Relaxed structures from a DFT study of S on N's site at the I2 stacking fault on (0001) in InN (P63mc)

They can include metastable forms and reference structures, such as a clean host or a free molecule. Learned potentials proposed many of the starting structures, and made any amorphous part.

A guest at one site (In96N95S, charge +1), relaxed in r2SCAN:
192
Lattice="10.6427 -6.1446 0 0 12.2892 0 -1.7738 -1.0241 22.9259" pbc="T T T"
In 3.807 -0.15 0.091
In 1.774 3.372 0.091
In 10.384 5.995 0.091
N 5.325 -3.074 2.152
N 8.873 -3.073 2.156
N -0.026 -0.014 2.204
N 3.575 -0.014 2.204
N 7.1 0 2.153
N 1.775 3.104 2.204
N 5.32 3.072 2.156
N 8.867 3.071 2.152
N 0 6.15 2.152
N 3.55 6.15 2.153
N 7.093 6.145 2.152
N 1.775 9.221 2.156
In 1.775 1.025 2.829
In 8.845 -5.108 2.888
In 3.551 -2.074 2.888
In 7.095 -2.047 2.858
In 5.347 1.037 2.888
In 8.87 1.026 2.866
In -0.021 4.113 2.888
In 3.571 4.113 2.888
In 7.098 4.098 2.857
In 1.775 7.169 2.858
In 5.323 7.17 2.866
In -0.001 10.215 2.888
N 8.865 -5.116 5.039
N 3.549 -2.052 5.039
N 7.096 -2.047 5.019
N 1.775 1.026 4.995
N 5.328 1.029 5.04
N 8.871 1.027 5.025
N -0.004 4.101 5.039
N 3.554 4.101 5.039
N 7.097 4.099 5.019
N 1.775 7.17 5.019
N 5.323 7.171 5.025
N 0.001 10.237 5.04
In 5.328 -3.072 5.729
In 8.865 -3.068 5.734
In 0.005 0.004 5.715
In 3.545 0.004 5.715
In 7.101 -0.002 5.727
In 1.775 3.07 5.715
In 5.329 3.078 5.733
In 8.865 3.073 5.729
In 7.093 6.143 5.729
In 0.003 6.151 5.729
In 3.548 6.152 5.727
In 1.775 9.213 5.734
N 5.323 -3.07 7.888
N 8.869 -3.071 7.891
N 0.003 0.003 7.878
N 3.546 0.003 7.877
N 7.098 0 7.885
N 1.775 3.071 7.877
N 5.325 3.076 7.891
N 8.869 3.075 7.889
N 0.002 6.147 7.888
N 3.548 6.149 7.885
N 7.096 6.145 7.889
N 1.774 9.219 7.892
In 8.872 -5.121 8.581
In 3.548 -2.043 8.58
In 7.096 -2.046 8.585
In 1.774 1.026 8.581
In 5.321 1.024 8.576
In 8.87 1.026 8.582
In 0.003 4.097 8.58
In 3.546 4.098 8.576
In 7.097 4.099 8.589
In 1.775 7.171 8.585
In 5.322 7.17 8.582
In 0 10.246 8.581
N 5.321 1.023 10.745
N 8.868 1.026 10.749
N 3.546 4.098 10.745
N 5.321 7.169 10.749
N 8.871 -5.121 10.752
N 3.547 -2.045 10.751
N 7.097 -2.046 10.751
N 1.773 1.025 10.751
N 0.001 4.096 10.751
N 7.097 4.098 10.758
N 1.775 7.171 10.751
N 0 10.245 10.752
In 7.095 -4.095 11.443
In 5.323 -1.024 11.447
In 8.871 -1.021 11.447
In 7.092 2.047 11.447
In 3.549 2.05 11.441
In 1.774 5.123 11.447
In 5.318 5.12 11.447
In 0 8.193 11.443
In 3.55 8.195 11.447
In 1.773 -1.022 11.453
In 0 2.048 11.453
In 8.87 5.122 11.456
N 7.09 -4.094 13.614
N 1.773 -1.024 13.631
N 5.325 -1.026 13.618
N 8.868 -1.019 13.618
N -0.001 2.048 13.631
N 7.09 2.045 13.618
N 3.551 2.051 13.611
N 1.773 5.125 13.618
N 5.315 5.118 13.618
N 8.868 5.121 13.634
N -0.001 8.188 13.614
N 3.551 8.191 13.618
In 5.32 -3.072 14.315
In 8.859 -3.067 14.301
In -0.001 0 14.325
In 3.556 0.005 14.301
In 7.095 -0.001 14.316
In 1.782 3.078 14.301
In 5.321 3.073 14.315
In 8.867 3.061 14.301
In -0.001 6.144 14.315
In 3.546 6.145 14.316
In 7.084 6.149 14.301
In 1.773 9.206 14.301
N 5.321 -3.073 16.485
N 8.851 -3.06 16.468
N -0.001 -0.001 16.516
N 3.566 0.008 16.468
N 7.094 -0.001 16.485
N 1.79 3.085 16.468
N 5.319 3.071 16.485
N 8.865 3.05 16.468
N -0.001 6.145 16.485
N 3.546 6.144 16.485
N 7.074 6.153 16.468
N 1.775 9.195 16.468
In 1.811 -1.046 17.108
In -0.001 2.091 17.108
In 8.83 5.098 17.108
In 7.093 -4.096 17.173
In 5.326 -1.028 17.171
In 8.868 -1.018 17.171
In 3.547 2.048 17.173
In 7.088 2.044 17.171
In 1.773 5.127 17.171
In 5.314 5.117 17.171
In -0.001 8.191 17.173
In 3.552 8.189 17.171
N 7.102 -4.101 19.349
N 1.811 -1.046 19.284
N 5.323 -1.03 19.343
N 8.872 -1.02 19.343
N 3.539 2.043 19.349
N 7.089 2.048 19.343
N -0.001 2.092 19.284
N 1.769 5.125 19.343
N 5.318 5.114 19.343
N 8.83 5.098 19.284
N -0.001 8.201 19.349
N 3.553 8.193 19.343
In -0.001 -0.001 19.666
In 5.326 -3.076 20.037
In 8.869 -3.066 20.029
In 3.553 -0.004 20.029
In 7.094 -0.001 20.021
In 1.773 3.079 20.029
In 5.316 3.069 20.037
In 8.862 3.068 20.029
In -0.001 6.15 20.037
In 3.547 6.144 20.021
In 7.088 6.14 20.029
In 1.779 9.213 20.029
N 5.335 -3.08 22.21
N 8.84 -3.02 22.204
S 0 0 22.182
N 3.607 -0.001 22.204
N 7.095 0 22.188
N 8.838 3.022 22.204
N 1.803 3.124 22.204
N 5.308 3.065 22.21
N 3.548 6.145 22.188
N 7.036 6.143 22.204
N 0 6.16 22.21
N 1.805 9.166 22.204
In 7.104 -4.101 22.918
In 5.372 -1.039 22.912
In 8.858 -0.973 22.912
In 3.54 2.044 22.918
In 7.057 2.013 22.912
In 5.272 5.105 22.912
In 1.786 5.172 22.912
In 0 8.202 22.918
In 3.586 8.157 22.912
